Relaxed point defects in ZnBeGe2N4 (I-4)

Each is one defect in a periodic cell, named by the atoms that it adds and removes. Nearby atoms may have rearranged, and its site needn't be the most stable one. Unless it was free, the lattice is the bulk crystal's, which may come from another functional.

N in place of one Ge atom (Be10Ge19N41Zn10, charge -5), loosely relaxed in r2SCAN:
80
Lattice="4.3519 0 8.6473 -8.7038 4.3519 0 -4.3519 -8.7038 0" pbc="T T T"
Zn -4.359 -8.678 0.002
Zn -4.312 -4.319 0.038
N -1.111 -3.181 1.128
N -5.479 -3.144 1.135
N -7.614 -1.172 1.135
N -3.246 -1.112 1.085
N -5.463 1.219 1.092
N -5.446 -7.473 1.188
N -7.592 -5.511 1.222
N -3.244 -5.534 1.173
N -9.827 -3.146 1.186
N -7.657 3.142 1.201
Be -0.033 -2.16 2.144
Be -4.347 -2.114 2.075
Ge -6.531 0.038 2.097
Ge -2.165 0.03 2.145
Be -4.345 2.196 2.139
Be -4.376 -6.507 2.197
Ge -6.491 -4.353 2.193
Ge -10.928 -4.344 2.151
Ge -2.233 -4.312 2.191
Be -8.741 -2.162 2.153
N -3.41 -3.14 2.985
N -7.709 -3.246 3.132
N -9.713 -1.063 3.145
N -1.008 -1.101 3.119
N -5.371 -1.036 3.107
N -7.717 1.073 3.128
N -3.38 1.085 3.135
N -5.36 3.289 3.132
N -3.378 -7.632 3.178
N -5.332 -5.399 3.174
Ge -8.707 -4.328 4.276
Ge -0.02 -4.35 4.295
Zn -6.483 -2.197 4.298
Zn -2.23 -2.215 4.272
Ge -4.336 -0.014 4.289
Zn -6.525 2.167 4.284
Zn -6.411 -6.517 4.398
Zn -2.356 -6.432 4.446
Ge -0.066 0.024 4.356
Ge -4.1 -4.525 4.453
N -7.665 -5.342 5.428
N -5.448 -3.413 5.442
N -9.76 -3.34 5.426
N -7.631 -0.979 5.445
N 1.095 -1.019 5.439
N -1.235 0.814 5.416
N -1.079 -3.36 5.471
N -3.349 -1.06 5.469
N -5.42 0.975 5.455
N -3.293 -5.751 6.062
Ge -4.406 -2.26 6.445
Be -2.181 -0.024 6.419
Be 2.255 -0.037 6.418
Ge -4.31 2.151 6.446
Ge -0.054 -6.473 6.462
Be -2.225 -4.44 6.53
Be -6.592 -4.316 6.471
Ge 0.004 -2.166 6.455
Be -6.532 -0.006 6.463
N -3.65 -6.443 7.224
N -5.471 3.207 7.449
N -1.112 -5.382 7.53
N -3.201 -3.256 7.486
N -7.617 -3.158 7.467
N 1.198 -3.235 7.467
N -5.553 -1.126 7.465
N -1.193 -1.126 7.466
N 1.469 0.88 7.505
N -3.176 1.072 7.464
N -5.87 -5.13 7.619
Zn 0.003 0.085 8.506
Ge -2.216 -6.48 8.598
Zn -4.375 -4.472 8.578
Ge -6.551 -2.191 8.644
Ge -2.204 -2.188 8.615
Ge 2.19 -2.149 8.628
Zn -4.374 0 8.611
Ge -2.177 2.259 8.556

N in place of one Ge atom (Be10Ge19N41Zn10, charge -2, atomic moments summing to 0.8 μB), loosely relaxed in r2SCAN:
80
Lattice="4.3519 0 8.6473 -8.7038 4.3519 0 -4.3519 -8.7038 0" pbc="T T T"
Zn -8.661 -4.359 0.025
Zn -4.347 -4.349 0.021
Ge -10.885 -2.163 0.016
Ge -6.521 -2.16 0.03
Ge -2.167 -2.174 0.006
Zn -0.005 0.003 0.01
N -5.422 1.195 1.123
N -7.505 3.164 1.077
N -5.413 -7.504 1.206
N -7.576 -5.554 1.163
N -3.248 -5.537 1.189
N -9.807 -3.164 1.168
N -5.46 -3.171 1.183
N -1.102 -3.202 1.158
N -7.606 -1.173 1.187
N -3.236 -1.202 1.179
Ge -6.506 0.031 2.131
Be -8.677 2.156 2.112
Be -4.324 2.167 2.149
Be -4.355 -6.54 2.199
Ge -6.524 -4.377 2.167
Ge -2.185 -4.353 2.188
Ge -10.884 -4.349 2.173
Be -8.726 -2.176 2.19
Be -4.342 -2.163 2.161
Ge -2.145 -0.003 2.166
N -0.934 -1.124 3.086
N -5.343 -1.046 3.141
N -7.703 1.065 3.147
N -3.351 1.078 3.14
N -3.353 -7.641 3.204
N -5.338 -5.415 3.179
N -7.713 -3.281 3.154
N -3.362 -3.272 3.173
N -9.762 -1.089 3.239
N -5.34 3.279 3.159
Ge -8.712 -4.343 4.326
Ge -4.396 -4.314 4.349
Ge -0.018 -4.336 4.331
Zn -6.553 -2.12 4.283
Zn -2.148 -2.146 4.309
Ge -4.315 0.002 4.311
Zn -6.514 2.165 4.327
Ge -0.033 -0.03 4.364
Zn -2.083 2.149 4.421
Zn -2.337 -6.514 4.506
N -1.256 0.725 5.378
N -7.638 -5.326 5.484
N -1.093 -3.361 5.504
N -9.769 -3.341 5.488
N -5.484 -3.282 5.462
N -7.639 -0.969 5.488
N -3.325 -1.05 5.481
N 1.099 -1.035 5.487
N -5.398 0.979 5.484
N -3.443 -5.254 5.693
N -4.779 -5.776 6.123
Be -6.56 -4.276 6.44
Be -2.162 -0.059 6.449
Ge -0.023 -6.499 6.493
Ge -4.386 -2.171 6.492
Ge 0 -2.166 6.494
Be -6.527 0.016 6.49
Be 2.172 0.012 6.536
Ge -4.318 2.162 6.481
Be -2.222 -4.333 6.579
N -5.409 -5.308 7.345
N -1.179 -5.429 7.509
N -7.536 -3.213 7.49
N -3.189 -3.201 7.526
N 1.184 -3.25 7.494
N -5.541 -1.086 7.504
N -1.179 -1.126 7.511
N 1.319 0.989 7.521
N -3.125 1.097 7.468
N -5.483 3.203 7.495
Ge -2.041 2.19 8.518
Ge -2.191 -6.599 8.606
Zn -4.322 0.018 8.641
Zn 0.055 0.045 8.564

N in place of one Ge atom (Be10Ge19N41Zn10, charge -4, atomic moments summing to 0.7 μB), loosely relaxed in r2SCAN:
80
Lattice="4.3519 0 8.6473 -8.7038 4.3519 0 -4.3519 -8.7038 0" pbc="T T T"
Ge -10.903 -2.203 0.002
Zn -4.283 -4.296 0.074
N -1.12 -3.182 1.135
N -5.492 -3.143 1.148
N -7.629 -1.172 1.149
N -3.263 -1.125 1.089
N -5.48 1.211 1.102
N -5.45 -7.506 1.178
N -7.623 -5.533 1.184
N -3.236 -5.54 1.189
N -9.824 -3.16 1.182
N -7.668 3.136 1.207
Ge -10.931 -4.352 2.142
Be -4.373 -2.131 2.108
Ge -6.539 0.031 2.108
Ge -2.179 0.014 2.149
Be -4.365 2.184 2.134
Be -4.39 -6.525 2.18
Ge -6.553 -4.353 2.158
Ge -2.22 -4.32 2.187
Be -8.752 -2.173 2.158
Be -0.037 -2.161 2.152
N -3.408 -3.177 3.049
N -5.4 -5.419 3.107
N -7.732 -3.251 3.137
N -1.015 -1.107 3.125
N -5.375 -1.044 3.117
N -7.726 1.067 3.138
N -3.391 1.075 3.132
N -5.372 3.286 3.132
N -3.392 -7.646 3.173
N -9.729 -1.058 3.176
Ge -4.214 -4.517 4.325
Ge -0.01 -4.351 4.313
Ge -8.714 -4.347 4.284
Zn -6.491 -2.205 4.3
Zn -2.219 -2.192 4.294
Ge -4.346 -0.014 4.298
Zn -6.535 2.171 4.293
Zn -6.439 -6.531 4.385
Zn -2.324 -6.476 4.383
Ge -0.082 0.023 4.359
N -7.668 -5.354 5.429
N -5.435 -3.419 5.435
N -9.752 -3.349 5.439
N 1.081 -1.013 5.448
N -1.222 0.843 5.431
N -1.075 -3.358 5.486
N -3.347 -1.054 5.473
N -7.628 -0.989 5.454
N -5.434 0.974 5.458
N -2.993 -5.667 6.031
Ge -4.402 -2.254 6.447
Be -2.18 0 6.422
Be 2.232 -0.013 6.426
Ge -4.329 2.154 6.447
Ge -0.035 -6.487 6.476
Be -6.586 -4.348 6.478
Ge 0.002 -2.155 6.467
Be -6.532 -0.01 6.466
Be -2.102 -4.364 6.595
N -3.513 -6.283 7.096
N -7.597 -3.184 7.466
N -3.185 -3.245 7.492
N 1.196 -3.23 7.468
N -5.56 -1.138 7.467
N -1.192 -1.115 7.473
N 1.401 0.973 7.466
N -3.204 1.07 7.469
N -5.494 3.222 7.452
N -1.046 -5.385 7.584
N -5.862 -5.205 7.585
Zn -4.385 -4.495 8.524
Zn -0.003 0.112 8.513
Zn 0.002 -8.695 8.645
Ge -2.178 -6.482 8.619
Ge -2.204 -2.164 8.63
Ge 2.185 -2.147 8.632
Zn -4.388 -0.009 8.615
Ge -2.207 2.24 8.571

Zn in place of one N atom (Be10Ge20N39Zn11, charge +1), loosely relaxed in r2SCAN:
80
Lattice="4.3519 0 8.6473 -8.7038 4.3519 0 -4.3519 -8.7038 0" pbc="T T T"
Ge -10.832 -2.232 0.003
Ge -2.166 -2.192 0.013
Zn -8.721 -0.025 0.024
Zn -4.332 -0.039 0.001
Zn -8.665 4.31 0.038
N -9.632 -3.183 1.035
N -7.586 -5.552 1.138
N -7.549 3.083 1.13
N -5.443 -7.49 1.172
N -5.469 -3.173 1.156
N -1.116 -3.196 1.188
N -7.584 -1.189 1.168
N -3.218 -1.191 1.178
N -5.424 1.145 1.15
N -3.263 -5.645 1.274
Be -4.816 -6.059 1.835
Ge -10.666 -4.466 2.055
Ge -6.642 -4.264 2.142
Be -8.701 -2.177 2.133
Ge -2.181 -4.34 2.206
Be -4.352 -2.162 2.173
Ge -6.506 -0.011 2.157
Ge -2.152 -0.018 2.19
Be -4.299 2.113 2.155
Be -8.659 2.173 2.176
Zn -3.409 -7.304 2.786
N -5.462 -5.321 3.156
N -3.366 -3.273 3.172
N -7.769 -3.238 3.186
N -9.73 -1.105 3.18
N -5.339 -1.082 3.167
N -0.937 -1.054 3.176
N -7.695 1.048 3.157
N -3.327 1.044 3.166
N -5.227 3.172 3.154
Ge -8.694 -4.393 4.332
Ge -4.384 -4.324 4.326
Zn -6.524 -2.172 4.328
Zn -2.152 -2.16 4.331
Ge -8.678 -0.009 4.323
Ge -4.351 -0.003 4.329
Zn -6.53 2.192 4.312
Zn -2.183 2.163 4.343
Ge -0.035 0.089 4.423
Zn -2.059 -6.446 4.552
N -7.631 -5.357 5.51
N -3.334 -5.343 5.494
N -9.755 -3.407 5.518
N -5.444 -3.365 5.503
N -1.057 -3.374 5.472
N -7.629 -1.008 5.494
N -3.294 -1.01 5.484
N 1.073 -0.995 5.498
N -5.433 0.987 5.485
N -1.178 0.977 5.592
Ge -4.4 -6.55 6.494
Be -6.536 -4.377 6.498
Be -2.167 -4.318 6.475
Ge -8.663 -2.203 6.504
Ge -4.363 -2.177 6.485
Ge 0.005 -2.182 6.48
Be -6.526 -0.004 6.489
Be -2.226 -0.02 6.517
Be 2.173 -0.037 6.502
Ge -4.359 2.155 6.495
N -3.134 -3.238 7.439
N -5.55 -5.478 7.483
N -1.168 -5.474 7.471
N -7.517 -3.272 7.514
N 1.184 -3.265 7.503
N -5.555 -1.106 7.492
N -1.174 -1.115 7.481
N 3.178 -1.115 7.51
N -3.211 1.056 7.493
N 1.171 1.082 7.464
Zn -4.287 -4.4 8.537
Ge -2.206 -6.543 8.593
Zn -0.023 -4.331 8.619
Ge -2.178 -2.167 8.629
Ge -2.164 2.102 8.619

Zn in place of one N atom (Be10Ge20N39Zn11, charge +3), loosely relaxed in r2SCAN:
80
Lattice="4.3519 0 8.6473 -8.7038 4.3519 0 -4.3519 -8.7038 0" pbc="T T T"
Ge -2.166 -2.183 0.008
Zn -8.699 -0.017 0.007
Zn -4.352 -0.031 0.006
Zn -8.697 4.331 0.01
N -5.459 -7.481 1.152
N -7.614 -5.546 1.157
N -9.804 -3.191 1.184
N -5.473 -3.171 1.16
N -1.102 -3.19 1.169
N -7.607 -1.2 1.176
N -3.224 -1.185 1.169
N -5.449 1.161 1.166
N -7.577 3.123 1.153
N -3.26 -5.621 1.255
Be -4.84 -6.036 1.741
Ge -10.642 -4.617 2.047
Ge -6.627 -4.274 2.148
Ge -2.168 -4.311 2.194
Be -8.702 -2.162 2.186
Be -4.355 -2.155 2.167
Ge -6.523 -0.022 2.166
Ge -2.172 -0.002 2.169
Be -8.69 2.142 2.175
Be -4.301 2.091 2.162
Zn -3.322 -7.12 2.748
N -5.408 -5.365 3.134
N -0.946 -1.057 3.143
N -7.76 -3.254 3.191
N -3.36 -3.263 3.16
N -9.729 -1.089 3.181
N -5.345 -1.084 3.164
N -3.339 1.046 3.166
N -7.707 1.053 3.161
N -5.262 3.178 3.222
Ge -4.376 -4.315 4.31
Zn -6.522 -2.168 4.334
Zn -2.159 -2.169 4.331
Ge -8.677 0.002 4.342
Ge -4.35 -0.018 4.328
Zn -2.189 2.167 4.317
Ge -8.673 -4.375 4.365
Ge 0.008 -0.054 4.381
Zn -6.526 2.122 4.358
Zn -1.992 -6.401 4.594
N -7.614 -5.367 5.506
N -3.327 -5.35 5.468
N -9.748 -3.403 5.535
N -5.438 -3.371 5.493
N -1.067 -3.367 5.486
N -7.628 -1.006 5.503
N -3.282 -1.016 5.483
N 1.099 -1.022 5.506
N -5.414 0.963 5.504
N -1.075 0.989 5.465
Ge -4.38 -6.546 6.478
Be -6.525 -4.378 6.486
Be -2.174 -4.317 6.49
Ge -8.662 -2.19 6.518
Ge -4.361 -2.182 6.48
Ge 0 -2.194 6.501
Be -6.521 -0.009 6.498
Be -2.194 -0.049 6.479
Be 2.185 -0.035 6.512
Ge -4.35 2.152 6.49
N -5.538 -5.475 7.485
N -1.181 -5.469 7.48
N -7.515 -3.277 7.508
N 1.189 -3.264 7.504
N -3.178 -3.248 7.484
N -5.54 -1.118 7.506
N -1.181 -1.112 7.476
N 3.186 -1.121 7.503
N -3.169 1.068 7.471
N 1.158 1.078 7.459
Ge -2.237 -6.535 8.587
Zn -4.331 -4.378 8.591
Zn -0.04 -4.302 8.602
Ge -6.517 -2.208 8.629
Ge -2.187 -2.162 8.639
Ge -2.157 2.102 8.608

Zn in place of one N atom (Be10Ge20N39Zn11, charge -1), loosely relaxed in r2SCAN:
80
Lattice="4.3519 0 8.6473 -8.7038 4.3519 0 -4.3519 -8.7038 0" pbc="T T T"
Ge -10.862 -2.188 0.001
Ge -2.154 -2.196 0.007
Zn -8.738 -0.018 0.012
Zn -8.66 4.335 0.045
N -3.248 -5.421 1.029
N -7.602 -5.546 1.125
N -9.69 -3.167 1.054
N -5.491 -3.152 1.15
N -5.426 1.146 1.141
N -7.559 3.088 1.123
N -5.434 -7.483 1.165
N -1.092 -3.173 1.184
N -7.603 -1.168 1.171
N -3.215 -1.193 1.167
Be -4.534 -6.132 1.967
Ge -10.741 -4.452 2.127
Ge -6.642 -4.273 2.135
Be -8.732 -2.162 2.135
Be -4.284 2.12 2.15
Ge -2.196 -4.35 2.153
Be -4.353 -2.172 2.162
Ge -6.51 0.001 2.157
Ge -2.118 -0.021 2.186
Be -8.671 2.18 2.17
Zn -3.431 -7.395 3.063
N -5.484 -5.307 3.127
N -5.201 3.156 3.146
N -3.375 -3.289 3.157
N -7.785 -3.219 3.168
N -5.34 -1.077 3.16
N -0.972 -1.112 3.184
N -9.686 -1.039 3.152
N -3.315 1.036 3.155
N -7.67 1.082 3.164
Ge -8.702 -4.38 4.313
Ge -4.383 -4.371 4.296
Zn -6.532 -2.177 4.318
Zn -2.175 -2.19 4.323
Ge -8.671 0.023 4.314
Ge -4.335 -0.007 4.319
Zn -2.138 2.143 4.326
Zn -6.51 2.21 4.328
Zn -2.057 -6.335 4.509
Ge 0.019 -0.048 4.486
N -7.625 -5.355 5.49
N -3.346 -5.314 5.541
N -9.784 -3.385 5.484
N -5.445 -3.375 5.475
N -1.073 -3.386 5.486
N -7.631 -0.998 5.485
N -3.291 -1.023 5.479
N -5.413 0.98 5.482
N 1.084 -1.098 5.606
N -1.182 0.931 5.603
Ge -4.398 -6.575 6.477
Be -6.538 -4.373 6.482
Be -2.197 -4.337 6.489
Ge -8.683 -2.195 6.49
Ge -4.368 -2.195 6.466
Ge -0.009 -2.232 6.534
Be -6.517 -0.011 6.491
Be -2.231 -0.029 6.521
Be 2.169 -0.044 6.51
Ge -4.347 2.162 6.488
N -5.555 -5.486 7.469
N -1.194 -5.474 7.453
N -7.518 -3.261 7.49
N 1.203 -3.277 7.501
N -3.156 -3.24 7.454
N -5.535 -1.118 7.463
N -1.191 -1.127 7.498
N 3.197 -1.108 7.508
N -3.211 1.056 7.492
N 1.174 1.081 7.467
Ge -2.188 -6.546 8.619
Zn -4.336 -4.388 8.563
Zn -0.059 -4.306 8.589
Ge -2.208 -2.162 8.642
Zn 0.023 -0.042 8.642
Ge -2.171 2.115 8.618

Zn in place of one N atom (Be10Ge20N39Zn11, charge -3), loosely relaxed in r2SCAN:
80
Lattice="4.3519 0 8.6473 -8.7038 4.3519 0 -4.3519 -8.7038 0" pbc="T T T"
Ge -10.843 -2.193 0.021
Ge -2.155 -2.221 0.023
Zn -8.738 -0.022 0.01
Zn -8.649 4.332 0.066
N -3.271 -5.459 1.027
N -5.542 -7.522 1.06
N -7.627 -5.533 1.106
N -9.662 -3.135 1.079
N -5.42 1.15 1.14
N -7.573 3.071 1.142
N -1.116 -3.224 1.197
N -5.497 -3.145 1.15
N -7.587 -1.15 1.178
N -3.234 -1.214 1.164
Be -4.634 -6.311 1.897
Ge -6.652 -4.278 2.131
Be -4.305 2.145 2.145
Ge -2.213 -4.436 2.205
Ge -10.831 -4.333 2.191
Be -4.353 -2.191 2.165
Be -8.712 -2.142 2.166
Ge -6.506 0.018 2.169
Ge -2.117 -0.035 2.17
Be -8.686 2.158 2.171
Zn -3.386 -7.198 3.135
N -5.508 -5.35 3.083
N -3.331 1.03 3.134
N -5.218 3.194 3.134
N -3.387 -3.307 3.152
N -7.772 -3.207 3.18
N -1.017 -1.173 3.168
N -5.342 -1.079 3.164
N -9.594 -1.008 3.183
N -7.643 1.112 3.181
Ge -4.32 -4.49 4.258
Ge -8.729 -4.349 4.318
Zn -6.512 -2.197 4.333
Zn -2.19 -2.225 4.323
Ge -8.637 0.042 4.339
Ge -4.333 -0.007 4.315
Ge 0.003 0.025 4.344
Zn -2.164 2.143 4.304
Zn -6.498 2.256 4.324
Zn -2.007 -6.394 4.553
N -5.416 -3.424 5.44
N -7.633 -5.354 5.479
N -1.057 -3.374 5.503
N -7.597 -0.993 5.508
N -3.295 -1.03 5.474
N 1.065 -1.038 5.547
N -5.41 0.988 5.477
N -3.306 -5.27 5.641
N -9.702 -3.384 5.593
N -1.204 0.933 5.568
Ge -4.397 -6.585 6.432
Ge -4.369 -2.223 6.448
Be -6.522 -4.386 6.472
Be -2.178 -4.328 6.516
Ge -8.639 -2.187 6.541
Ge 0.01 -2.186 6.506
Be -6.506 -0.01 6.492
Be -2.227 -0.022 6.506
Be 2.162 -0.024 6.493
Ge -4.345 2.171 6.49
N 1.138 1.069 7.431
N -5.558 -5.5 7.463
N -1.183 -5.464 7.474
N -7.468 -3.281 7.515
N 1.198 -3.267 7.488
N -3.152 -3.224 7.472
N -5.523 -1.127 7.453
N -1.19 -1.111 7.49
N 3.187 -1.124 7.515
N -3.208 1.057 7.49
Ge -2.249 -6.542 8.569
Zn -4.364 -4.375 8.562
Zn -0.048 -4.299 8.608
Ge -2.203 -2.144 8.643
Zn 0.027 -0.041 8.643
Ge -2.179 2.126 8.633

Zn in place of one N atom (Be10Ge20N39Zn11, charge +2, atomic moments summing to 0.8 μB), loosely relaxed in r2SCAN:
80
Lattice="4.3519 0 8.6473 -8.7038 4.3519 0 -4.3519 -8.7038 0" pbc="T T T"
Ge -2.166 -2.186 0.01
Zn -8.708 -0.02 0.014
Zn -4.342 -0.034 0.003
Zn -8.684 4.321 0.024
N -7.6 -5.551 1.146
N -9.71 -3.191 1.102
N -7.567 3.1 1.139
N -5.456 -7.488 1.16
N -5.471 -3.172 1.157
N -1.112 -3.195 1.179
N -7.595 -1.195 1.172
N -3.223 -1.189 1.174
N -5.437 1.153 1.157
N -3.259 -5.643 1.272
Be -4.833 -6.06 1.793
Ge -10.669 -4.541 2.054
Ge -6.635 -4.271 2.144
Ge -2.175 -4.326 2.204
Be -8.7 -2.173 2.158
Be -4.355 -2.159 2.169
Ge -6.515 -0.016 2.16
Ge -2.163 -0.01 2.179
Be -4.303 2.103 2.158
Be -8.678 2.157 2.174
Zn -3.34 -7.191 2.783
N -5.437 -5.344 3.145
N -3.364 -3.267 3.167
N -7.764 -3.248 3.188
N -9.729 -1.101 3.18
N -5.343 -1.082 3.166
N -0.938 -1.05 3.161
N -7.704 1.048 3.158
N -3.335 1.045 3.164
N -5.249 3.174 3.184
Ge -8.687 -4.386 4.345
Ge -4.381 -4.32 4.318
Zn -6.524 -2.171 4.331
Zn -2.153 -2.162 4.329
Ge -8.677 -0.005 4.333
Ge -4.351 -0.01 4.328
Zn -6.53 2.152 4.334
Zn -2.189 2.165 4.328
Ge 0.001 0.031 4.39
Zn -2.014 -6.406 4.594
N -7.624 -5.362 5.507
N -3.33 -5.339 5.486
N -9.75 -3.406 5.528
N -5.441 -3.367 5.498
N -1.061 -3.368 5.478
N -7.628 -1.008 5.499
N -3.289 -1.014 5.483
N 1.084 -1.007 5.497
N -5.425 0.974 5.495
N -1.128 0.981 5.525
Ge -4.392 -6.547 6.481
Be -6.53 -4.38 6.491
Be -2.169 -4.315 6.484
Ge -8.659 -2.199 6.514
Ge -4.362 -2.179 6.485
Ge 0.004 -2.186 6.491
Be -6.524 -0.006 6.494
Be -2.209 -0.035 6.494
Be 2.178 -0.035 6.505
Ge -4.355 2.154 6.492
N -5.544 -5.48 7.484
N -1.173 -5.471 7.475
N -7.514 -3.278 7.512
N 1.186 -3.266 7.506
N -3.157 -3.243 7.464
N -5.548 -1.11 7.5
N -1.177 -1.111 7.476
N 3.181 -1.117 7.505
N -3.188 1.062 7.481
N 1.162 1.082 7.459
Ge -2.22 -6.54 8.588
Zn -4.31 -4.392 8.566
Zn -0.031 -4.32 8.613
Ge -6.496 -2.223 8.638
Ge -2.181 -2.163 8.633
Ge -2.164 2.103 8.616

Zn in place of one N atom (Be10Ge20N39Zn11, charge -2, atomic moments summing to 0.7 μB), loosely relaxed in r2SCAN:
80
Lattice="4.3519 0 8.6473 -8.7038 4.3519 0 -4.3519 -8.7038 0" pbc="T T T"
Ge -10.849 -2.19 0.01
Ge -2.158 -2.206 0.012
Zn -8.736 -0.02 0.009
Zn -8.659 4.335 0.055
N -3.258 -5.447 1.033
N -5.493 -7.502 1.11
N -7.617 -5.538 1.117
N -9.681 -3.155 1.07
N -5.495 -3.153 1.149
N -5.422 1.151 1.141
N -7.569 3.079 1.128
N -1.107 -3.2 1.184
N -7.595 -1.16 1.175
N -3.233 -1.207 1.161
Be -4.575 -6.228 1.94
Ge -6.644 -4.28 2.136
Ge -10.794 -4.401 2.162
Ge -2.202 -4.392 2.177
Be -8.722 -2.153 2.151
Be -4.357 -2.185 2.161
Ge -6.508 0.011 2.161
Ge -2.125 -0.032 2.17
Be -4.296 2.136 2.151
Be -8.684 2.167 2.165
Zn -3.373 -7.294 3.131
N -5.492 -5.335 3.11
N -3.323 1.033 3.143
N -5.209 3.181 3.143
N -3.386 -3.305 3.152
N -7.776 -3.215 3.173
N -1.015 -1.158 3.17
N -5.341 -1.078 3.16
N -9.632 -1.013 3.165
N -7.654 1.102 3.169
Ge -8.709 -4.364 4.32
Ge -4.359 -4.423 4.284
Zn -6.523 -2.184 4.324
Zn -2.192 -2.217 4.326
Ge -8.65 0.039 4.325
Ge -4.335 -0.006 4.316
Zn -2.15 2.139 4.317
Zn -6.503 2.236 4.326
Ge 0 -0.034 4.399
Zn -2.017 -6.348 4.536
N -7.625 -5.356 5.487
N -9.734 -3.382 5.543
N -5.432 -3.394 5.461
N -1.063 -3.378 5.496
N -7.613 -0.993 5.496
N -3.294 -1.026 5.477
N -5.411 0.985 5.479
N -3.327 -5.286 5.591
N 1.074 -1.065 5.574
N -1.188 0.926 5.58
Ge -4.398 -6.581 6.452
Be -6.53 -4.377 6.48
Be -2.187 -4.332 6.501
Ge -8.659 -2.19 6.517
Ge -4.368 -2.206 6.462
Ge 0 -2.204 6.52
Be -6.512 -0.009 6.49
Be -2.227 -0.025 6.511
Be 2.166 -0.031 6.501
Ge -4.345 2.167 6.488
N 1.157 1.079 7.449
N -5.555 -5.494 7.466
N -1.189 -5.467 7.462
N -7.493 -3.27 7.505
N 1.199 -3.271 7.492
N -3.154 -3.233 7.465
N -5.529 -1.119 7.458
N -1.192 -1.117 7.494
N 3.19 -1.117 7.509
N -3.208 1.055 7.488
Ge -2.219 -6.541 8.595
Zn -4.353 -4.38 8.563
Zn -0.051 -4.306 8.597
Ge -2.205 -2.152 8.643
Zn 0.022 -0.039 8.64
Ge -2.175 2.119 8.623

Zn in place of one Ge atom (Be10Ge19N40Zn11, charge -2), loosely relaxed in r2SCAN:
80
Lattice="4.3519 0 8.6473 -8.7038 4.3519 0 -4.3519 -8.7038 0" pbc="T T T"
Zn -4.353 -4.351 0.002
Ge -10.889 -2.179 0.007
Ge -2.17 -2.17 0.002
Zn -0.003 0 0.013
N -5.465 1.192 1.146
N -5.439 -7.508 1.189
N -7.592 -5.542 1.156
N -3.25 -5.532 1.173
N -9.817 -3.16 1.178
N -5.463 -3.17 1.161
N -1.106 -3.179 1.159
N -7.597 -1.186 1.16
N -3.247 -1.189 1.164
N -7.616 3.157 1.184
Ge -6.526 0.013 2.143
Be -4.354 2.176 2.143
Be -4.358 -6.529 2.185
Ge -10.898 -4.351 2.167
Ge -6.524 -4.368 2.16
Ge -2.184 -4.345 2.171
Be -8.713 -2.172 2.161
Be -4.35 -2.174 2.152
Be -0.006 -2.169 2.16
Ge -2.17 0.002 2.159
N -3.372 -3.26 3.139
N -5.357 -1.067 3.15
N -0.991 -1.089 3.142
N -3.372 1.072 3.143
N -3.361 -7.634 3.176
N -5.343 -5.415 3.174
N -7.71 -3.282 3.151
N -9.69 -1.066 3.154
N -7.704 1.073 3.155
N -5.345 3.284 3.153
Ge -8.703 -4.352 4.321
Ge -4.322 -4.359 4.35
Ge -0.002 -4.343 4.319
Zn -6.531 -2.177 4.318
Zn -2.177 -2.174 4.315
Ge -4.347 -0.006 4.313
Ge -0.032 0.007 4.346
Zn -6.523 2.182 4.321
Zn -2.205 -6.515 4.357
Zn -2.148 2.156 4.351
N -3.194 -5.252 5.445
N -1.157 0.899 5.445
N -7.641 -5.349 5.476
N -9.763 -3.357 5.479
N -5.444 -3.357 5.479
N -1.046 -3.332 5.482
N -7.636 -0.987 5.481
N -3.31 -1.021 5.48
N 1.089 -0.994 5.48
N -5.421 0.983 5.48
Zn -4.352 -6.526 6.484
Ge -0.02 -6.512 6.486
Be -6.537 -4.362 6.512
Be -2.192 -4.347 6.457
Ge -4.374 -2.193 6.484
Ge 0.015 -2.155 6.484
Be -6.531 0.002 6.484
Be -2.168 -0.002 6.452
Be 2.18 0.017 6.514
Ge -4.334 2.162 6.481
N -5.623 -5.361 7.522
N -1.183 -5.435 7.488
N -7.554 -3.221 7.492
N -3.18 -3.236 7.491
N 1.187 -3.244 7.488
N -5.545 -1.105 7.488
N -1.18 -1.111 7.487
N 3.199 -1.127 7.485
N 1.275 1.021 7.524
N -3.171 1.091 7.487
Ge -2.181 -6.56 8.624
Zn -4.366 -4.378 8.625
Ge -2.175 -2.177 8.64
Zn -4.348 0 8.643
Zn 0.013 0.032 8.613
Ge -2.167 2.216 8.615
